Relaxed point defects in MgCdO2 (R-3m)

Each is one defect in a periodic cell, named by the atoms that it adds and removes. Nearby atoms may have rearranged, and its site needn't be the most stable one. Unless it was free, the lattice is the bulk crystal's, which may come from another functional.

One O vacancy (Cd25Mg25O49), relaxed in r2SCAN:
99
Lattice="-7.8472 -4.5306 5.2389 0 9.0611 5.2389 -7.8472 4.5306 -5.2389" pbc="T T T"
Cd -9.282 3.702 -2.544
Cd -6.412 3.702 -2.544
Cd -7.847 6.187 -2.544
O -12.535 1.824 -1.159
O -3.159 1.824 -1.159
O -7.847 9.944 -1.159
O -9.401 1.799 -1.13
O -6.293 1.799 -1.13
O -10.99 4.55 -1.13
O -4.704 4.55 -1.13
O -9.436 7.242 -1.13
O -6.258 7.242 -1.13
Mg -12.565 0.002 0.005
Mg -3.129 0.002 0.005
Mg -14.128 2.709 0.005
Mg -10.979 2.722 -0.011
Mg -4.715 2.722 -0.011
Mg -1.566 2.709 0.005
Mg -7.847 8.147 -0.011
Mg -9.41 10.881 0.005
Mg -6.284 10.881 0.005
Mg -7.847 2.574 0.067
Mg -9.541 5.509 0.067
Mg -6.153 5.509 0.067
O -14.088 0.927 1.077
O -1.606 0.927 1.077
O -9.375 3.648 1.072
O -6.319 3.648 1.072
O -7.847 6.295 1.072
O -7.847 11.737 1.077
O -10.967 0.918 1.153
O -7.847 0.874 1.175
O -4.727 0.918 1.153
O -12.536 3.635 1.153
O -3.158 3.635 1.153
O -11.014 6.359 1.175
O -4.68 6.359 1.175
O -9.416 9.039 1.153
O -6.278 9.039 1.153
Cd -11.009 -0.903 2.621
Cd -7.847 -0.921 2.629
Cd -4.685 -0.903 2.621
Cd -12.572 1.802 2.601
Cd -9.427 1.81 2.632
Cd -6.267 1.81 2.632
Cd -3.122 1.802 2.601
Cd -14.134 4.509 2.621
Cd -10.993 4.522 2.632
Cd -7.847 4.531 2.596
Cd -4.701 4.522 2.632
Cd -1.561 4.509 2.621
Cd -12.568 7.256 2.629
Cd -9.413 7.259 2.632
Cd -6.281 7.259 2.632
Cd -3.126 7.256 2.629
Cd -10.972 9.985 2.621
Cd -7.847 9.987 2.601
Cd -4.722 9.985 2.621
O -7.847 -2.718 4.073
O -9.413 -0.006 4.104
O -6.281 -0.006 4.104
O -10.982 2.721 4.092
O -7.847 2.717 4.074
O -4.713 2.721 4.092
O -12.559 5.442 4.104
O -9.418 5.437 4.074
O -6.277 5.437 4.074
O -3.135 5.442 4.104
O -7.847 8.15 4.092
O -14.125 8.155 4.073
O -10.993 8.155 4.104
O -4.701 8.155 4.104
O -1.57 8.155 4.073
Mg -10.959 0.906 5.246
Mg -7.847 0.891 5.247
Mg -4.735 0.906 5.246
Mg -12.542 3.648 5.246
Mg -9.411 3.627 5.24
Mg -6.283 3.627 5.24
Mg -3.152 3.648 5.246
Mg -7.847 6.337 5.24
Mg -10.999 6.35 5.247
Mg -4.695 6.35 5.247
Mg -9.43 9.038 5.246
Mg -6.264 9.038 5.246
O -7.847 -0.953 6.423
O -9.409 1.808 6.38
O -6.285 1.808 6.38
O -10.986 4.539 6.38
O -7.847 4.531 6.371
O -4.709 4.539 6.38
O -9.424 7.244 6.38
O -6.271 7.244 6.38
O -12.596 7.272 6.423
O -3.098 7.272 6.423
Cd -7.847 2.711 7.855
Cd -9.423 5.44 7.855
Cd -6.271 5.44 7.855
Mg -7.847 4.531 10.468
